Relaxed structures: InAs0.6875Sb0.3125/In0.75Ga0.25As0.5625Sb0.4375 on InAs0.6875Sb0.3125(110)

Each layer is strained to the substrate's lattice, and an alloy is one quasirandom cell.

Bulk In0.75Ga0.25As0.5625Sb0.4375, strained in its (110) plane (9 As, 4 Ga, 12 In and 7 Sb atoms), relaxed in r2SCAN+rVV10:
32
Lattice="8.8021 0 0 0 12.448 0 0 0 8.6856" pbc="T T T"
In 4.462 0.123 1.104
As 6.564 4.583 1.106
In 0.009 5.996 1.107
Sb 2.221 10.877 1.126
As 6.555 10.947 1.131
In 8.716 0.021 1.221
As 2.254 4.499 1.218
In 4.406 6.094 1.205
Ga 2.229 3.033 3.243
As 4.349 1.619 3.345
As 0.068 1.706 3.254
In 6.586 3.118 3.296
As 4.485 7.661 3.338
Sb 8.751 7.712 3.329
In 2.342 9.17 3.322
In 6.486 9.408 3.291
In 8.723 0.053 5.3
Sb 2.221 4.715 5.326
Ga 4.503 6.192 5.318
Ga 4.464 0.159 5.396
As 6.567 4.772 5.382
Ga 8.686 6.111 5.405
Sb 2.318 11.034 5.385
As 6.463 11.081 5.377
As 4.46 1.528 7.5
In 6.491 3.219 7.536
Sb 4.448 7.655 7.533
Sb 8.736 7.679 7.525
In 2.207 9.288 7.537
Sb 8.769 1.607 7.608
In 2.333 3.097 7.64
In 6.567 9.515 7.565

A superlattice of the two layers (40 As, 8 Ga, 56 In and 24 Sb atoms), relaxed in r2SCAN:
128
Lattice="8.8021 0 0 0 12.448 0 0 0 34.9836" pbc="T T T"
In 4.334 0.075 1.104
As 2.22 4.633 1.123
In 4.408 6.128 1.146
Sb 6.594 10.87 1.094
As 6.58 4.632 1.164
In 8.791 6.11 1.167
As 2.23 10.887 1.169
In 0.092 12.443 1.212
In 2.21 9.216 3.227
As 0.02 1.637 3.273
As 4.381 1.617 3.289
In 2.204 3.136 3.315
In 6.598 3.091 3.31
As 0.03 7.662 3.316
As 4.373 7.673 3.262
In 6.595 9.097 3.254
In 8.8 0.09 5.379
In 4.391 6.121 5.393
Sb 6.597 10.855 5.437
In 4.398 0.14 5.501
As 2.2 4.648 5.49
As 6.604 4.648 5.478
In 0.014 6.17 5.522
Sb 2.201 10.869 5.476
Sb 0.007 1.598 7.721
As 4.387 1.611 7.722
In 2.282 3.208 7.718
In 6.513 3.192 7.711
As 0.027 7.67 7.734
Sb 4.39 7.69 7.711
In 6.711 9.238 7.709
In 2.109 9.314 7.792
In 4.32 0.061 9.909
As 6.603 4.641 9.924
In 0.001 6.142 9.914
As 2.211 10.873 9.922
As 2.202 4.64 9.952
In 4.404 6.097 10.001
Sb 6.598 10.862 9.972
In 0.092 12.442 10.015
In 2.213 9.209 11.984
As 0.018 1.626 12.08
As 4.385 1.602 12.096
In 2.201 3.127 12.136
In 6.603 3.088 12.068
As 0.025 7.676 12.08
As 4.377 7.672 12.099
In 6.591 9.115 12.15
In 8.797 0.077 14.186
As 6.604 4.655 14.221
In 4.4 6.125 14.229
Sb 2.205 10.86 14.227
In 4.408 0.127 14.313
As 2.198 4.653 14.319
In -0.001 6.177 14.281
Sb 6.602 10.837 14.358
In 6.519 3.213 16.445
As 4.421 1.624 16.509
Sb 8.795 1.606 16.514
In 2.295 3.189 16.542
As 8.782 7.641 16.517
In 2.089 9.224 16.481
Sb 4.409 7.677 16.568
In 6.7 9.302 16.7
In 4.463 0.121 18.72
As 6.589 4.624 18.684
In 0.019 6.066 18.664
Sb 2.213 10.882 18.715
In 8.725 0.037 18.834
As 2.23 4.539 18.831
As 6.575 10.948 18.782
In 4.398 6.087 18.865
Ga 2.221 3.045 20.839
As 4.354 1.636 20.95
As 0.062 1.723 20.863
In 6.592 3.152 20.881
Sb 8.742 7.742 20.924
In 2.34 9.189 20.933
In 6.481 9.444 20.947
As 4.489 7.684 20.973
In 8.724 0.074 22.913
Sb 2.224 4.735 22.919
Ga 4.503 6.216 22.942
Ga 4.465 0.19 23.017
As 6.564 4.787 22.99
Ga 8.685 6.125 22.994
Sb 2.322 11.057 23.002
As 6.461 11.114 23.013
As 4.454 1.558 25.119
Sb 8.734 7.696 25.122
Sb 8.772 1.63 25.219
In 2.33 3.128 25.236
In 6.494 3.242 25.158
Sb 4.443 7.679 25.15
In 2.201 9.314 25.164
In 6.566 9.532 25.173
In 4.46 0.143 27.404
As 6.563 4.614 27.416
In 0.01 6.025 27.406
As 6.559 10.976 27.401
In 8.721 0.045 27.518
As 2.25 4.528 27.497
In 4.4 6.121 27.501
Sb 2.222 10.89 27.458
As 0.063 1.734 29.547
Ga 2.224 3.054 29.512
In 6.48 9.43 29.541
As 4.345 1.654 29.635
In 6.586 3.155 29.615
As 4.478 7.686 29.63
Sb 8.739 7.726 29.649
In 2.329 9.193 29.677
In 8.726 0.087 31.598
Sb 2.224 4.732 31.582
Ga 4.489 6.212 31.603
As 6.455 11.137 31.584
Ga 4.45 0.205 31.691
As 6.563 4.784 31.736
Ga 8.7 6.119 31.732
Sb 2.317 11.064 31.746
In 6.568 9.481 33.661
As 4.427 1.543 33.825
Sb 4.419 7.696 33.788
Sb 8.765 7.729 33.83
Sb 8.789 1.621 33.923
In 2.321 3.149 33.904
In 6.492 3.222 33.913
In 2.211 9.4 33.976
